Relaxed surfaces of VTa2Re2 (Cmcm)

Miller indices refer to the conventional cell with roughly a = 4.4 Å, b = 15.8 Å, c = 4.4 Å. A slab's termination, or an adsorbate's site, needn't be the most stable one. Unless it was free, the lattice is the bulk crystal's, which may come from another functional.

A (001) slab (12 Re, 12 Ta and 6 V atoms), relaxed in r2SCAN:
30
Lattice="4.4363 0 0 -2.2182 7.9124 0 0 0 26.0424" pbc="T T F"
Ta 0 3.934 7.441
Ta 0.001 7.058 7.414
V 0 0.881 7.637
Re 2.218 2.286 7.559
Re 2.219 5.578 7.579
Ta 2.218 0.801 9.682
Re 0 2.343 9.694
Ta 2.218 3.959 9.661
Re 0 5.577 9.663
V 2.219 7.067 9.658
V 0 0.823 11.93
Re 2.218 2.333 11.912
Ta 0 3.948 11.912
Re 2.218 5.566 11.908
Ta 0 7.085 11.909
Ta 2.218 0.827 14.134
Re 0 2.347 14.135
Ta 2.218 3.964 14.13
Re 0 5.579 14.13
V 2.218 7.089 14.113
Re 2.218 5.569 16.349
V 0 0.845 16.385
Re 2.218 2.336 16.379
Ta 0 3.953 16.382
Ta 0 7.111 16.36
V 2.219 7.031 18.405
Re 0 2.334 18.463
Re 0 5.627 18.483
Ta 2.218 0.854 18.629
Ta 2.218 3.978 18.602

A (010) slab (8 Re, 8 Ta and 4 V atoms), relaxed in r2SCAN:
20
Lattice="4.4363 0 0 0 4.457 0 0 0 29.0788" pbc="T T F"
Ta 0 1.114 7.473
V 2.218 3.343 7.645
Re 2.218 1.114 8.934
Re 0 3.343 8.934
Ta 0 1.114 10.587
Ta 2.218 3.343 10.579
Re 2.218 1.114 12.206
Re 0 3.343 12.197
V 0 1.114 13.707
Ta 2.218 3.343 13.716
Ta 2.218 1.114 15.363
V 0 3.343 15.371
Re 0 1.114 16.882
Re 2.218 3.343 16.872
Ta 2.218 1.114 18.5
Ta 0 3.343 18.492
Re 0 1.114 20.145
Re 2.218 3.343 20.145
V 2.218 1.114 21.434
Ta 0 3.343 21.605

A (100) slab (20 Re, 20 Ta and 10 V atoms), relaxed in r2SCAN:
50
Lattice="4.457 0 0 0 15.8249 0 0 0 23.7726" pbc="T T F"
Ta 3.343 3.931 7.421
Ta 1.114 11.894 7.421
Ta 3.343 7.045 7.457
Ta 1.114 8.78 7.457
V 3.343 0.901 7.565
Re 1.114 2.313 7.555
Re 1.114 5.6 7.579
Re 3.343 10.225 7.579
Re 3.343 13.512 7.555
V 1.114 14.924 7.565
Ta 1.114 3.967 9.648
V 1.114 7.087 9.641
V 3.343 8.738 9.641
Ta 3.343 11.857 9.648
Ta 1.114 0.825 9.683
Re 3.343 2.348 9.671
Re 3.343 5.576 9.659
Re 1.114 10.249 9.659
Re 1.114 13.477 9.671
Ta 3.343 15 9.683
V 3.343 0.829 11.886
Re 1.114 2.357 11.886
Ta 3.343 3.957 11.886
Re 1.114 5.585 11.886
Ta 3.343 7.092 11.886
Ta 1.114 8.733 11.886
Re 3.343 10.24 11.886
Ta 1.114 11.868 11.886
Re 3.343 13.468 11.886
V 1.114 14.996 11.886
Ta 1.114 0.825 14.09
Re 3.343 2.348 14.102
Ta 1.114 3.967 14.125
Re 3.343 5.576 14.114
V 1.114 7.087 14.132
V 3.343 8.738 14.132
Re 1.114 10.249 14.114
Ta 3.343 11.857 14.125
Re 1.114 13.477 14.102
Ta 3.343 15 14.09
V 3.343 0.901 16.207
Re 1.114 2.313 16.218
Re 1.114 5.6 16.193
Re 3.343 10.225 16.193
Re 3.343 13.512 16.218
V 1.114 14.924 16.207
Ta 3.343 7.045 16.316
Ta 1.114 8.78 16.316
Ta 3.343 3.931 16.352
Ta 1.114 11.894 16.352

A (151) slab (20 Re, 20 Ta and 10 V atoms), relaxed in r2SCAN:
50
Lattice="6.2885 0 0 1.5356 11.1533 0 0 0 23.8816" pbc="T T F"
Ta 2.325 4.352 7.434
Ta 2.348 0.003 7.476
Ta 7.014 6.702 7.49
Ta 7.029 11.131 7.469
Re 0.769 2.253 7.636
Re 3.921 2.261 7.631
V 5.511 4.322 7.577
V 3.91 6.713 7.635
Re 2.343 8.892 7.585
Re 5.431 8.888 7.581
Re 0.781 0.019 9.731
Re 3.919 0.014 9.726
V 2.341 2.187 9.677
Ta 5.483 2.184 9.717
V 0.769 4.476 9.726
Ta 3.893 4.463 9.735
Re 2.316 6.63 9.67
Re 5.479 6.635 9.682
Ta 3.893 8.912 9.7
Ta 7.036 8.913 9.697
Re 2.341 4.427 11.917
Re 5.482 4.421 11.914
Ta 3.904 6.693 11.948
Ta 7.05 6.676 11.933
Ta 3.89 11.126 11.912
V 7.036 11.115 11.911
Ta 0.776 2.244 11.97
V 3.918 2.255 11.971
Re 2.325 8.943 11.965
Re 5.472 8.948 11.967
Ta 7.061 8.906 14.147
V 0.789 0.029 14.205
Ta 3.935 0.032 14.164
Re 2.349 2.197 14.15
Re 5.499 2.202 14.156
Ta 0.773 4.458 14.182
Ta 3.917 4.456 14.185
Re 2.349 6.74 14.211
Re 5.475 6.734 14.2
V 3.897 8.893 14.155
V 7.044 6.656 16.247
Re 3.897 11.116 16.246
Re 2.322 4.477 16.297
Re 5.523 4.481 16.3
V 5.443 9.047 16.304
Re 7.033 11.108 16.251
Ta 0.782 2.213 16.406
Ta 3.925 2.239 16.413
Ta 3.94 6.667 16.391
Ta 2.34 9.017 16.447

A (110) slab (12 Re, 12 Ta and 6 V atoms), relaxed in r2SCAN:
30
Lattice="4.457 0 0 0 8.2175 0 0 0 27.2675" pbc="T T F"
V 1.114 2.233 7.658
Re 3.343 3.525 8.006
Ta 1.114 5.053 8.315
Re 3.343 6.576 8.861
Ta 1.114 7.995 9.134
Ta 3.343 1.383 9.5
Re 1.114 2.855 10.001
Ta 3.343 4.422 10.435
Re 1.114 5.967 10.876
V 3.343 7.425 11.258
V 1.114 0.795 11.715
Re 3.343 2.25 12.119
Ta 1.114 3.801 12.579
Re 3.343 5.379 13.017
Ta 1.114 6.827 13.423
Ta 3.343 0.193 13.845
Re 1.114 1.641 14.251
Ta 3.343 3.219 14.688
Re 1.114 4.77 15.149
V 3.343 6.225 15.552
V 1.114 7.812 16.01
Re 3.343 1.053 16.391
Ta 1.114 2.598 16.833
Re 3.343 4.165 17.267
Ta 1.114 5.637 17.767
Ta 3.343 7.243 18.133
Re 1.114 0.444 18.406
Ta 3.343 1.967 18.953
Re 1.114 3.495 19.261
V 3.343 4.787 19.609
